Relaxed crystal structures

Ti2Bi (I4/mmm), relaxed in r2SCAN+rVV10:
{"group": "I4/mmm", "cell": {"a": 4.243, "c": 13.926}, "sites": [["Ti", "4c", 0, 0.5, 0], ["Ti", "4e", 0, 0, 0.1403], ["Bi", "4e", 0, 0, 0.3523]]}

Ti2Bi (I4/mmm), no spin, relaxed in r2SCAN+rVV10:
{"group": "I4/mmm", "cell": {"a": 4.098, "c": 14.359}, "sites": [["Ti", "4c", 0, 0.5, 0], ["Ti", "4e", 0, 0, 0.1524], ["Bi", "4e", 0, 0, 0.3532]]}

ZrTiBi (I4/mmm), relaxed in r2SCAN+rVV10:
{"group": "I4/mmm", "cell": {"a": 4.084, "c": 15.651}, "sites": [["Ti", "4c", 0, 0.5, 0], ["Zr", "4e", 0, 0, 0.1759], ["Bi", "4e", 0, 0, 0.3671]]}

ZrNbBi (I4/mmm), relaxed in r2SCAN+rVV10:
{"group": "I4/mmm", "cell": {"a": 4.216, "c": 14.995}, "sites": [["Nb", "4c", 0, 0.5, 0], ["Zr", "4e", 0, 0, 0.1573], ["Bi", "4e", 0, 0, 0.3581]]}

ThZrBi (I4/mmm), relaxed in PBEsol:
{"group": "I4/mmm", "cell": {"a": 4.385, "c": 17.044}, "sites": [["Zr", "4c", 0, 0.5, 0], ["Th", "4e", 0, 0, 0.1763], ["Bi", "4e", 0, 0, 0.373]]}

Ti3Bi (I4/mmm), relaxed in PBEsol:
{"group": "I4/mmm", "cell": {"a": 4.093, "c": 8.693}, "sites": [["Bi", "2a", 0, 0, 0], ["Ti", "2b", 0, 0, 0.5], ["Ti", "4d", 0, 0.5, 0.25]]}

ZrRh2Bi (I4/mmm), relaxed in PBEsol:
{"group": "I4/mmm", "cell": {"a": 4.223, "c": 7.844}, "sites": [["Bi", "2a", 0, 0, 0], ["Zr", "2b", 0, 0, 0.5], ["Rh", "4d", 0, 0.5, 0.25]]}

PaZrBi (I4/mmm), relaxed in PBEsol:
{"group": "I4/mmm", "cell": {"a": 4.42, "c": 15.767}, "sites": [["Zr", "4c", 0, 0.5, 0], ["Pa", "4e", 0, 0, 0.1617], ["Bi", "4e", 0, 0, 0.3627]]}

ThScBi (I4/mmm), relaxed in r2SCAN+rVV10:
{"group": "I4/mmm", "cell": {"a": 4.427, "c": 17.395}, "sites": [["Sc", "4c", 0, 0.5, 0], ["Th", "4e", 0, 0, 0.1805], ["Bi", "4e", 0, 0, 0.3762]]}

SrPd2Bi2 (I4/mmm), relaxed in PBEsol:
{"group": "I4/mmm", "cell": {"a": 4.775, "c": 11.212}, "sites": [["Sr", "2a", 0, 0, 0], ["Pd", "4d", 0, 0.5, 0.25], ["Bi", "4e", 0, 0, 0.3643]]}

ZrVBi (I4/mmm), relaxed in r2SCAN+rVV10:
{"group": "I4/mmm", "cell": {"a": 4.338, "c": 13.738}, "sites": [["V", "4c", 0, 0.5, 0], ["Zr", "4e", 0, 0, 0.1317], ["Bi", "4e", 0, 0, 0.3596]]}

ZrVBi (I4/mmm), no spin, relaxed in r2SCAN+rVV10:
{"group": "I4/mmm", "cell": {"a": 4.222, "c": 14.052}, "sites": [["V", "4c", 0, 0.5, 0], ["Zr", "4e", 0, 0, 0.1439], ["Bi", "4e", 0, 0, 0.3628]]}

ThZrBi (P4/nmm), relaxed in r2SCAN+rVV10:
{"group": "P4/nmm", "origin": 2, "cell": {"a": 4.381, "c": 8.763}, "sites": [["Zr", "2a", 0.75, 0.25, 0], ["Th", "2c", 0.25, 0.25, 0.6378], ["Bi", "2c", 0.25, 0.25, 0.2475]]}

ThZrBi (C2/m), relaxed in r2SCAN+rVV10:
{"group": "C2/m", "cell": {"a": 11.769, "b": 4.011, "c": 8.314, "beta": 118.36}, "sites": [["Th", "4i", 0.0544, 0, 0.3135], ["Zr", "4i", 0.3522, 0, 0.9597], ["Bi", "4i", 0.3285, 0, 0.3147]]}
